Relaxed surfaces of RuFe2Se3Te3 (P212121)

Miller indices refer to the conventional cell with roughly a = 6.0 Å, b = 6.0 Å, c = 18.2 Å. A slab's termination, or an adsorbate's site, needn't be the most stable one. Unless it was free, the lattice is the bulk crystal's, which may come from another functional.

A (001) slab (8 Fe, 4 Ru, 12 Se and 12 Te atoms), relaxed in r2SCAN+rVV10:
36
Lattice="6.0747 0 0 0 6.0747 0 0 0 31.1386" pbc="T T F"
Te 5.215 5.212 7.185
Se 2.172 3.842 7.323
Fe 0.103 3.025 8.047
Fe 3.026 5.941 8.151
Se 0.794 0.764 8.588
Te 3.84 2.229 8.629
Te 0.758 3.784 10.245
Se 3.78 5.334 10.238
Ru 6.034 0.042 10.964
Ru 3.093 3.068 11.049
Te 2.299 0.738 11.822
Se 5.356 2.31 11.819
Se 2.27 3.797 13.343
Te 5.291 5.295 13.318
Fe 0.045 3.003 14.028
Fe 2.997 6.02 14.117
Se 0.755 0.762 14.807
Te 3.811 2.257 14.827
Te 0.773 3.818 16.312
Se 3.792 5.313 16.331
Fe 6.034 0.054 17.021
Fe 3.083 3.072 17.111
Te 2.253 0.78 17.82
Se 5.307 2.278 17.796
Se 2.318 3.765 19.319
Te 5.336 5.337 19.316
Ru 0.055 3.006 20.089
Ru 2.996 6.033 20.174
Se 0.742 0.74 20.9
Te 3.795 2.291 20.893
Te 0.803 3.846 22.51
Se 3.831 5.311 22.551
Fe 6.063 0.134 22.988
Fe 3.14 3.05 23.091
Se 5.21 2.233 23.815
Te 2.178 0.863 23.954

A (100) slab (16 Fe, 8 Ru, 24 Se and 24 Te atoms), relaxed in r2SCAN+rVV10:
72
Lattice="6.0747 0 0 0 18.2095 0 0 0 25.1033" pbc="T T F"
Te 2.241 0.893 7.172
Te 2.157 6.847 7.188
Te 2.212 12.978 7.236
Se 0.703 10.006 7.277
Se 0.825 15.938 7.312
Se 0.763 3.887 7.374
Ru 6.054 18.117 8.025
Fe 6.047 5.953 8.105
Ru 2.904 9.111 8.133
Fe 6.067 12.059 8.107
Fe 2.882 3.067 8.218
Fe 2.908 15.169 8.21
Se 3.75 17.402 8.627
Te 5.246 2.28 8.728
Se 3.771 5.293 8.697
Te 5.296 8.298 8.654
Se 3.808 11.412 8.711
Te 5.288 14.382 8.714
Se 2.224 2.312 10.287
Te 0.761 5.29 10.301
Se 2.311 8.293 10.287
Te 0.811 11.395 10.278
Se 2.282 14.403 10.301
Te 0.744 17.4 10.289
Ru 3.068 0.046 10.969
Fe 3.063 6.104 10.98
Fe 3.093 12.205 10.979
Fe 0.018 2.997 11.07
Ru 0.043 9.054 11.054
Fe 0.048 15.106 11.068
Se 5.342 0.789 11.762
Te 3.787 3.805 11.809
Se 5.284 6.775 11.808
Te 3.788 9.903 11.778
Se 5.337 12.89 11.796
Te 3.833 15.909 11.819
Te 2.287 0.799 13.325
Se 0.738 3.785 13.308
Te 2.242 6.804 13.284
Se 0.733 9.893 13.341
Te 2.288 12.91 13.294
Se 0.791 15.88 13.296
Fe 6.027 6.002 14.035
Fe 6.057 12.102 14.033
Ru 6.032 18.159 14.049
Fe 2.982 3.1 14.124
Ru 3.006 9.151 14.134
Fe 3.012 15.209 14.123
Te 5.264 2.291 14.825
Se 3.792 5.298 14.803
Te 5.331 8.295 14.815
Se 3.851 11.417 14.816
Te 5.314 14.395 14.802
Se 3.764 17.398 14.816
Se 2.266 2.308 16.393
Te 0.787 5.278 16.389
Te 0.829 11.385 16.375
Se 2.304 14.397 16.406
Te 0.779 17.403 16.449
Se 2.325 8.297 16.477
Fe 3.166 6.064 16.893
Fe 3.193 12.172 16.885
Ru 3.171 0.006 16.97
Fe 0.008 2.954 16.996
Fe 0.028 15.057 16.998
Ru 0.02 9.012 17.078
Se 5.312 12.992 17.73
Se 5.372 0.902 17.826
Se 5.25 6.833 17.791
Te 3.862 3.874 17.868
Te 3.833 9.997 17.931
Te 3.917 15.952 17.916

A (010) slab (16 Fe, 8 Ru, 24 Se and 24 Te atoms), relaxed in r2SCAN+rVV10:
72
Lattice="6.0747 0 0 0 18.2095 0 0 0 25.1324" pbc="T T F"
Te 5.221 11.372 7.184
Te 5.286 17.326 7.17
Te 5.213 5.211 7.286
Se 2.261 9.93 7.295
Se 2.167 15.86 7.294
Se 2.171 3.821 7.419
Ru 0.091 9.091 8.037
Fe 0.112 15.135 8.09
Ru 3.029 18.074 8.138
Fe 0.093 3.03 8.15
Fe 3.045 12.021 8.201
Fe 3.009 5.909 8.259
Se 0.746 0.773 8.654
Se 0.782 6.769 8.736
Te 3.794 8.283 8.679
Se 0.784 12.888 8.68
Te 3.835 14.372 8.699
Te 3.838 2.262 8.756
Te 0.786 3.808 10.347
Se 3.811 5.3 10.35
Te 0.749 9.908 10.295
Se 3.826 11.415 10.272
Te 0.795 15.915 10.268
Se 3.777 17.408 10.293
Ru 6.025 0.04 10.984
Fe 6.032 6.093 11.023
Fe 6.019 12.19 10.966
Fe 3.082 15.202 11.049
Fe 3.098 3.087 11.114
Ru 3.083 9.136 11.07
Te 2.293 0.798 11.798
Se 5.35 8.306 11.775
Te 2.264 12.909 11.791
Se 5.32 14.418 11.777
Se 5.309 2.326 11.855
Te 2.252 6.8 11.859
Te 5.301 5.3 13.341
Te 5.289 11.41 13.274
Se 2.271 15.884 13.277
Te 5.331 17.411 13.335
Se 2.283 3.791 13.356
Se 2.313 9.903 13.357
Fe 0.061 15.122 14.018
Fe 0.045 3.008 14.083
Ru 0.045 9.074 14.062
Fe 2.995 12.117 14.11
Ru 2.987 18.17 14.149
Fe 2.982 6.02 14.167
Se 0.74 0.802 14.839
Te 3.786 8.301 14.837
Se 0.774 12.909 14.783
Te 3.823 14.401 14.785
Te 3.832 2.295 14.864
Se 0.788 6.794 14.86
Te 0.797 3.837 16.434
Se 3.819 11.441 16.396
Te 0.801 15.948 16.377
Se 3.822 5.322 16.452
Te 0.756 9.926 16.453
Se 3.783 17.437 16.478
Fe 0.008 6.188 16.931
Fe 6.046 12.3 16.873
Ru 6.067 0.136 16.994
Fe 3.149 3.075 17.042
Fe 3.13 15.179 16.982
Ru 3.128 9.119 17.095
Se 5.208 14.388 17.714
Se 5.205 2.349 17.838
Se 5.298 8.279 17.837
Te 2.176 12.998 17.847
Te 2.183 6.837 17.948
Te 2.248 0.884 17.963

A (110) slab (24 Fe, 12 Ru, 36 Se and 36 Te atoms), relaxed in r2SCAN+rVV10:
108
Lattice="8.5909 0 0 0 18.2095 0 0 0 27.4013" pbc="T T F"
Te 6.964 7.23 6.905
Te 8.542 9.606 6.962
Te 8.549 3.072 7.34
Te 3.167 11.312 8.212
Se 1.154 0.928 8.285
Te 3.235 5.235 8.294
Ru 1.995 9.031 8.442
Ru 6.321 9.178 8.415
Te 3.616 16.753 8.39
Se 1.04 6.73 8.454
Se 1.304 13.18 8.541
Fe 6.439 3.143 8.641
Fe 2.176 3.045 8.679
Se 4.758 13.843 8.766
Se 6.611 17.706 9.157
Se 6.531 5.325 9.345
Se 6.466 11.412 9.306
Se 4.316 2.287 9.401
Se 4.262 8.291 9.401
Fe 5.518 15.76 9.736
Fe 2.963 14.699 9.852
Ru 0.077 0.04 10.409
Ru 4.473 0.016 10.446
Se 0.972 9.926 10.4
Fe 4.31 12.216 10.398
Fe 8.539 12.166 10.37
Fe 0 6.023 10.459
Fe 4.366 6.093 10.464
Te 7.476 8.319 10.477
Te 7.482 14.45 10.49
Te 7.536 2.348 10.616
Se 1.121 3.851 10.557
Se 1.089 16.001 10.55
Te 2.152 6.821 11.511
Te 4.26 9.927 11.485
Te 2.104 12.903 11.465
Te 2.234 0.845 11.556
Te 4.348 3.832 11.605
Te 4.254 15.981 11.739
Se 5.47 0.833 12.633
Se 5.335 6.8 12.599
Ru 2.052 9.174 12.595
Te 7.506 11.432 12.582
Se 5.338 12.929 12.568
Fe 2.051 15.228 12.574
Te 7.542 17.457 12.628
Fe 6.477 3.036 12.743
Fe 2.147 3.132 12.663
Te 7.538 5.319 12.653
Ru 6.395 9.086 12.677
Fe 6.442 15.165 12.666
Se 0.052 2.338 13.687
Se 2.158 5.338 13.714
Se 8.568 8.359 13.731
Se 2.095 11.443 13.714
Se 8.581 14.443 13.687
Se 2.17 17.464 13.67
Fe 4.296 6.06 14.735
Fe 4.261 12.141 14.658
Fe 0.001 12.237 14.738
Te 3.201 14.424 14.748
Ru 4.344 18.19 14.725
Ru 0.096 0.069 14.806
Te 3.233 2.328 14.819
Se 5.401 3.824 14.833
Fe 0.097 6.123 14.827
Te 3.197 8.352 14.774
Se 5.269 9.937 14.768
Se 5.404 15.905 14.802
Te 6.485 6.876 15.662
Te 8.505 9.949 15.845
Te 6.391 12.937 15.796
Te 6.478 0.823 15.916
Te 0.044 3.798 15.937
Te 8.587 15.925 15.891
Te 3.202 11.453 16.785
Se 1.027 12.956 16.844
Te 3.257 5.346 16.911
Se 1.059 6.896 16.851
Fe 2.148 15.128 16.943
Fe 6.373 15.198 16.937
Te 3.263 17.424 16.924
Se 1.176 0.821 17.001
Fe 2.199 3.061 17.032
Fe 6.429 3.111 17.003
Ru 2.07 9.145 16.993
Ru 6.266 9.121 16.955
Fe 7.776 5.595 17.549
Fe 5.221 6.655 17.665
Se 6.423 11.392 18
Se 6.477 17.396 18
Se 4.273 2.307 18.095
Se 4.208 14.43 18.057
Se 4.128 8.602 18.244
Se 5.98 4.739 18.635
Fe 8.562 12.15 18.722
Fe 4.3 12.248 18.76
Se 0.844 4.075 18.86
Se 1.108 15.834 18.947
Ru 4.417 0.073 18.986
Te 7.123 7.648 19.012
Ru 0.153 18.136 18.959
Se 0.994 10.032 19.116
Te 7.504 14.339 19.108
Te 7.572 2.207 19.189
Te 2.189 12.176 20.061
Te 2.197 0.501 20.439
Te 3.775 16.335 20.497
